Relaxed structures from a DFT study of Mg on Sn's site in SnO2 (P42/mnm)

They can include metastable forms, forms that only their symmetry keeps from distorting, and reference structures, such as a clean host or a free molecule. Many lattices were held, and may come from another functional. Learned potentials proposed many of the starting structures, and made any amorphous part.

A supercell with the defect (1 Mg, 80 O and 39 Sn atoms, charge -1, net moment 1 μB), relaxed in HSE06:
120
Lattice="9.5191 -4.7596 -6.4013 -4.7596 -9.5191 6.4013 -9.5191 4.7596 -6.4013" pbc="T T T"
O 0.934 -0.935 -11.17
O 1.462 -3.32 -9.587
O -1.468 -1.428 -9.61
Sn 0.09 -0.09 -9.579
O -3.292 1.456 -9.621
O -3.845 -5.663 -8.005
O 3.844 -3.85 -7.993
O -0.919 -3.816 -8.004
Sn -2.386 -2.367 -8.007
Sn 2.399 -2.407 -7.993
O -3.847 -0.912 -8.003
O 0.95 -0.949 -7.952
O -5.689 0.934 -8.009
O -3.311 -8.038 -6.378
O -1.445 -6.201 -6.408
O 3.302 -6.222 -6.401
Sn -4.755 -4.758 -6.399
Sn -0.006 -4.757 -6.402
Sn 4.771 -4.769 -6.396
O -3.305 -3.293 -6.402
O 1.466 -3.317 -6.395
O 6.216 -3.293 -6.381
O -6.225 -1.451 -6.403
O -1.464 -1.452 -6.402
Sn -4.776 0.02 -6.404
O -8.049 1.435 -6.401
O -3.291 1.454 -6.413
O -5.698 -8.578 -4.793
O -0.903 -8.611 -4.791
O 3.831 -8.595 -4.805
Sn -2.38 -7.162 -4.827
Sn -7.211 -7.06 -4.808
Sn 2.371 -7.144 -4.804
Sn 7.154 -7.133 -4.828
O -3.831 -5.667 -4.796
O 0.914 -5.693 -4.803
O 5.672 -5.683 -4.79
O -5.688 -3.831 -4.802
O -0.924 -3.833 -4.801
O 3.84 -3.834 -4.809
Sn -7.145 -2.375 -4.802
Sn -2.384 -2.374 -4.794
Sn 2.372 -2.376 -4.797
O -8.607 -0.932 -4.8
O -3.849 -0.918 -4.811
O 0.921 -0.92 -4.795
O -5.696 0.929 -4.799
Sn -7.167 2.401 -4.799
O -1.44 -10.994 -3.184
Sn 0.021 -9.547 -3.199
Sn 4.758 -9.507 -3.203
O -3.328 -8.054 -3.209
O 1.462 -8.072 -3.199
O 6.221 -8.048 -3.211
O -6.207 -6.221 -3.221
O -1.467 -6.227 -3.214
O 3.294 -6.218 -3.203
Sn -0.006 -4.764 -3.204
Sn 4.744 -4.753 -3.203
Sn -9.544 -4.739 -3.19
Sn -4.746 -4.744 -3.203
O -8.071 -3.296 -3.201
O -3.301 -3.286 -3.184
O 1.477 -3.341 -3.216
O -10.983 -1.462 -3.176
O -6.219 -1.457 -3.201
O -1.467 -1.458 -3.211
Sn -9.527 -0.009 -3.194
Sn -4.761 0.006 -3.207
O -3.322 1.472 -3.213
O 0.95 -0.952 -1.655
Sn 2.43 -11.943 -1.605
O 0.943 -10.454 -1.588
O -5.656 -8.62 -1.618
O -0.928 -8.6 -1.616
O 3.84 -8.584 -1.596
Sn -7.117 -7.154 -1.612
Sn -2.386 -7.135 -1.608
Sn 2.376 -7.138 -1.601
O -8.581 -5.684 -1.613
O -3.847 -5.688 -1.607
O 0.91 -5.696 -1.603
O -10.444 -3.84 -1.589
O -5.697 -3.847 -1.608
O -0.922 -3.845 -1.605
Sn -11.942 -2.404 -1.571
Sn -7.143 -2.38 -1.6
Sn 2.352 -2.359 -1.608
Sn -2.348 -2.341 -1.575
O -8.592 -0.919 -1.597
O -3.845 -0.915 -1.605
Mg 0.071 -0.072 -0.066
O -1.447 -10.984 0.004
O 3.298 -10.966 0.019
Sn -4.761 -9.514 0.022
Sn -0.015 -9.507 -0.016
O -3.299 -8.055 -0.002
O 1.452 -8.06 -0.002
O -10.957 -6.239 0
O -6.205 -6.228 -0.011
O -1.46 -6.214 -0.005
Sn -9.52 -4.777 -0.001
Sn -4.76 -4.756 -0.005
Sn 0.001 -4.753 -0.001
O -8.063 -3.31 -0.004
O -3.32 -3.315 -0.009
O -1.48 -1.452 0.022
O 0.898 -10.393 1.601
O -5.678 -8.595 1.608
O -0.928 -8.584 1.593
Sn -7.127 -7.146 1.599
Sn -2.381 -7.126 1.609
O -8.58 -5.69 1.591
O -3.84 -5.674 1.6
O -0.925 -3.853 1.608
O -1.427 -10.994 3.185
O -3.294 -8.051 3.192
O -6.227 -6.191 3.19
Sn -4.757 -9.518 3.253
O -5.683 -8.591 4.777
